Relaxed crystal structures

TlIn5S6 (P21/m), relaxed in r2SCAN+rVV10:
{"group": "P2_1/m", "cell": {"a": 8.796, "b": 3.924, "c": 17.5, "beta": 95.25}, "sites": [["Tl", "2e", 0.1186, 0.25, 0.2168], ["In", "2e", 0.1982, 0.25, 0.007], ["In", "2e", 0.3891, 0.25, 0.8881], ["In", "2e", 0.4665, 0.25, 0.3838], ["In", "2e", 0.7305, 0.25, 0.3126], ["In", "2e", 0.8438, 0.25, 0.5447], ["S", "2e", 0.1938, 0.25, 0.7671], ["S", "2e", 0.3372, 0.25, 0.507], ["S", "2e", 0.4441, 0.25, 0.1333], ["S", "2e", 0.7028, 0.25, 0.6684], ["S", "2e", 0.9074, 0.25, 0.9244], ["S", "2e", 0.966, 0.25, 0.4119]]}

TlInSe2 (I4/mcm), relaxed in r2SCAN+rVV10:
{"group": "I4/mcm", "cell": {"a": 8.06, "c": 6.859}, "sites": [["Tl", "4a", 0, 0, 0.25], ["In", "4b", 0, 0.5, 0.25], ["Se", "8h", 0.1736, 0.6736, 0]]}

TlInSe2 (R-3m), relaxed in r2SCAN+rVV10:
{"group": "R-3m", "cell": {"a": 4.018, "c": 22.894}, "sites": [["Tl", "3a", 0, 0, 0], ["In", "3b", 0, 0, 0.5], ["Se", "6c", 0, 0, 0.2332]]}

TlInSe2 (P63/mmc), relaxed in r2SCAN+rVV10:
{"group": "P6_3/mmc", "cell": {"a": 4.006, "c": 15.322}, "sites": [["In", "2a", 0, 0, 0], ["Tl", "2d", "1/3", "2/3", 0.75], ["Se", "4f", "1/3", "2/3", 0.0997]]}

TlInS2 (Fd-3m), relaxed in r2SCAN+rVV10:
{"group": "Fd-3m", "origin": 2, "cell": {"a": 11.462}, "sites": [["Tl", "16c", 0, 0, 0], ["In", "16d", 0.5, 0.5, 0.5], ["S", "32e", 0.2656, 0.2656, 0.2656]]}

TlInSe2 (Pmmn), relaxed in r2SCAN+rVV10:
{"group": "Pmmn", "origin": 2, "cell": {"a": 17.961, "b": 3.988, "c": 8.954}, "sites": [["In", "4f", 0.085, 0.25, 0.0879], ["In", "2b", 0.25, 0.75, 0.3086], ["Tl", "4f", 0.0817, 0.25, 0.5807], ["Tl", "2b", 0.25, 0.75, 0.8104], ["Se", "4f", 0.9016, 0.25, 0.7049], ["Se", "4f", 0.9282, 0.25, 0.1213], ["Se", "2a", 0.25, 0.25, 0.0881], ["Se", "2a", 0.25, 0.25, 0.521]]}

TlInSe2 (Fd-3m), relaxed in r2SCAN+rVV10:
{"group": "Fd-3m", "origin": 2, "cell": {"a": 11.901}, "sites": [["Tl", "16c", 0, 0, 0], ["In", "16d", 0.5, 0.5, 0.5], ["Se", "32e", 0.2636, 0.2636, 0.2636]]}

TlInTe2 (Fd-3m), relaxed in r2SCAN:
{"group": "Fd-3m", "origin": 2, "cell": {"a": 12.737}, "sites": [["Tl", "16c", 0, 0, 0], ["In", "16d", 0.5, 0.5, 0.5], ["Te", "32e", 0.2608, 0.2608, 0.2608]]}

TlInSe2 (C2/m), relaxed in r2SCAN+rVV10:
{"group": "C2/m", "cell": {"a": 37.944, "b": 8.136, "c": 8.736, "beta": 109.21}, "sites": [["In", "2a", 0, 0, 0], ["In", "2c", 0, 0, 0.5], ["Tl", "2b", 0, 0.5, 0], ["Tl", "2d", 0, 0.5, 0.5], ["Se", "8j", 0.0033, 0.2237, 0.2575], ["In", "8j", 0.0813, 0.2481, 0.3607], ["Tl", "8j", 0.0846, 0.2581, 0.8678], ["Se", "4i", 0.0771, 0, 0.1343], ["Se", "4i", 0.5854, 0, 0.1561], ["Se", "4i", 0.0815, 0, 0.5841], ["Se", "4i", 0.5872, 0, 0.585], ["In", "4i", 0.166, 0, 0.7023], ["In", "4i", 0.6648, 0, 0.6868], ["Tl", "4i", 0.1672, 0, 0.1926], ["Tl", "4i", 0.6696, 0, 0.2136], ["Se", "8j", 0.1724, 0.255, 0.9197], ["Se", "8j", 0.1584, 0.2395, 0.4732], ["In", "4e", 0.25, 0.25, 0], ["Tl", "4f", 0.25, 0.25, 0.5], ["Se", "4i", 0.2579, 0, 0.2273], ["Se", "4i", 0.2414, 0, 0.7777]]}

Tl6In6Se11S (C2/m), relaxed in r2SCAN+rVV10:
{"group": "C2/m", "cell": {"a": 37.801, "b": 8.093, "c": 8.738, "beta": 109.09}, "sites": [["In", "2a", 0, 0, 0], ["In", "2c", 0, 0, 0.5], ["Tl", "2b", 0, 0.5, 0], ["Tl", "2d", 0, 0.5, 0.5], ["Se", "8j", 0.0031, 0.2242, 0.2573], ["In", "8j", 0.0813, 0.253, 0.3584], ["Tl", "8j", 0.0845, 0.2628, 0.8729], ["Se", "4i", 0.0772, 0, 0.1347], ["S", "4i", 0.5839, 0, 0.166], ["Se", "4i", 0.0816, 0, 0.5844], ["Se", "4i", 0.5873, 0, 0.5861], ["In", "4i", 0.1661, 0, 0.6983], ["In", "4i", 0.6651, 0, 0.6853], ["Tl", "4i", 0.1675, 0, 0.1898], ["Tl", "4i", 0.666, 0, 0.2051], ["Se", "8j", 0.1722, 0.2532, 0.9156], ["Se", "8j", 0.1586, 0.2409, 0.4694], ["In", "4e", 0.25, 0.25, 0], ["Tl", "4f", 0.25, 0.25, 0.5], ["Se", "4i", 0.2575, 0, 0.2267], ["Se", "4i", 0.2426, 0, 0.7775]]}

TlInSe2 (P2/m), relaxed in r2SCAN+rVV10:
{"group": "P2/m", "cell": {"a": 18.97, "b": 8.137, "c": 8.738, "beta": 109.16}, "sites": [["In", "1a", 0, 0, 0], ["In", "1c", 0, 0, 0.5], ["Tl", "1b", 0, 0.5, 0], ["Tl", "1f", 0, 0.5, 0.5], ["Se", "4o", 0.0063, 0.2238, 0.2572], ["In", "4o", 0.1624, 0.2476, 0.3608], ["Tl", "4o", 0.1693, 0.2578, 0.8679], ["Se", "2m", 0.1538, 0, 0.134], ["Se", "2n", 0.1711, 0.5, 0.1571], ["Se", "2m", 0.1626, 0, 0.5838], ["Se", "2n", 0.174, 0.5, 0.5852], ["In", "2m", 0.3347, 0, 0.7008], ["In", "2n", 0.3285, 0.5, 0.6876], ["Tl", "2m", 0.3332, 0, 0.1917], ["Tl", "2n", 0.3393, 0.5, 0.2124], ["Se", "4o", 0.3449, 0.2523, 0.9189], ["Se", "4o", 0.3167, 0.2399, 0.4727], ["In", "2j", 0.5, 0.2523, 0], ["Tl", "2l", 0.5, 0.2498, 0.5], ["Se", "2m", 0.5128, 0, 0.2219], ["Se", "2n", 0.5192, 0.5, 0.2276]]}
